Relaxed crystal structures

Tb2Dy3S6 (C2/m), relaxed in r2SCAN:
{"group": "C2/m", "cell": {"a": 6.749, "b": 11.676, "c": 6.741, "beta": 109.41}, "sites": [["Tb", "4g", 0, 0.1664, 0], ["Dy", "2c", 0, 0, 0.5], ["Dy", "4h", 0, 0.337, 0.5], ["S", "4i", 0.2505, 0, 0.2474], ["S", "8j", 0.2483, 0.167, 0.7465]]}

Dy7AlS5 (Cmcm), relaxed in r2SCAN:
{"group": "Cmcm", "cell": {"a": 3.892, "b": 12.957, "c": 23.307}, "sites": [["Dy", "4c", 0, 0.4798, 0.25], ["Dy", "8f", 0, 0.0942, 0.6126], ["Dy", "8f", 0, 0.1804, 0.1748], ["Dy", "8f", 0, 0.3624, 0.5358], ["Al", "4c", 0, 0.805, 0.25], ["S", "4a", 0, 0, 0], ["S", "8f", 0, 0.2739, 0.0704], ["S", "8f", 0, 0.4543, 0.6395]]}

Dy7AlS5 (C2/m), relaxed in r2SCAN:
{"group": "C2/m", "cell": {"a": 13.161, "b": 3.867, "c": 23.62, "beta": 94.85}, "sites": [["Dy", "4i", 0.6414, 0, 0.0378], ["Dy", "4i", 0.9225, 0, 0.1091], ["Dy", "4i", 0.2276, 0, 0.1863], ["Dy", "4i", 0.5065, 0, 0.2609], ["Dy", "4i", 0.7861, 0, 0.3277], ["Dy", "4i", 0.0768, 0, 0.3971], ["Dy", "4i", 0.3568, 0, 0.4641], ["Al", "4i", 0.5736, 0, 0.1494], ["S", "2a", 0, 0, 0], ["S", "2c", 0, 0, 0.5], ["S", "4i", 0.2856, 0, 0.07], ["S", "4i", 0.8646, 0, 0.2233], ["S", "4i", 0.1504, 0, 0.2923], ["S", "4i", 0.715, 0, 0.4323]]}

LiDy6S8 (Fm-3m), relaxed in r2SCAN:
{"group": "Fm-3m", "cell": {"a": 10.946}, "sites": [["Li", "4a", 0, 0, 0], ["Dy", "24d", 0, 0.25, 0.25], ["S", "8c", 0.25, 0.25, 0.25], ["S", "24e", 0.2454, 0, 0]]}

LiDy6S8 (C2/m), relaxed in r2SCAN:
{"group": "C2/m", "cell": {"a": 13.413, "b": 7.796, "c": 6.692, "beta": 109.34}, "sites": [["Li", "2b", 0, 0.5, 0], ["Dy", "4e", 0.25, 0.25, 0], ["Dy", "4h", 0, 0.2479, 0.5], ["Dy", "4i", 0.247, 0, 0.4923], ["S", "4i", 0.8752, 0, 0.2499], ["S", "4i", 0.3772, 0, 0.2455], ["S", "8j", 0.1259, 0.2569, 0.252]]}

NaDy3S4 (Pm-3m), relaxed in r2SCAN:
{"group": "Pm-3m", "cell": {"a": 5.517}, "sites": [["Na", "1a", 0, 0, 0], ["Dy", "3c", 0, 0.5, 0.5], ["S", "1b", 0.5, 0.5, 0.5], ["S", "3d", 0.5, 0, 0]]}

Dy6InS4 (Cmcm), relaxed in r2SCAN:
{"group": "Cmcm", "cell": {"a": 3.928, "b": 13.049, "c": 20.007}, "sites": [["Dy", "4a", 0, 0, 0], ["Dy", "4c", 0, 0.1527, 0.25], ["Dy", "8f", 0, 0.2716, 0.5851], ["Dy", "8f", 0, 0.46, 0.1584], ["In", "4c", 0, 0.8351, 0.25], ["S", "8f", 0, 0.0933, 0.121], ["S", "8f", 0, 0.3621, 0.0391]]}

DyP (Fm-3m), relaxed in r2SCAN:
{"group": "Fm-3m", "cell": {"a": 5.665}, "sites": [["Dy", "4a", 0, 0, 0], ["P", "4b", 0.5, 0.5, 0.5]]}

Dy6InS4 (C2/m), relaxed in r2SCAN:
{"group": "C2/m", "cell": {"a": 6.732, "b": 12.227, "c": 6.77, "beta": 109.4}, "sites": [["S", "4g", 0, 0.1608, 0], ["In", "2c", 0, 0, 0.5], ["S", "4h", 0, 0.3334, 0.5], ["Dy", "4i", 0.2701, 0, 0.2355], ["Dy", "8j", 0.2519, 0.1789, 0.7551]]}
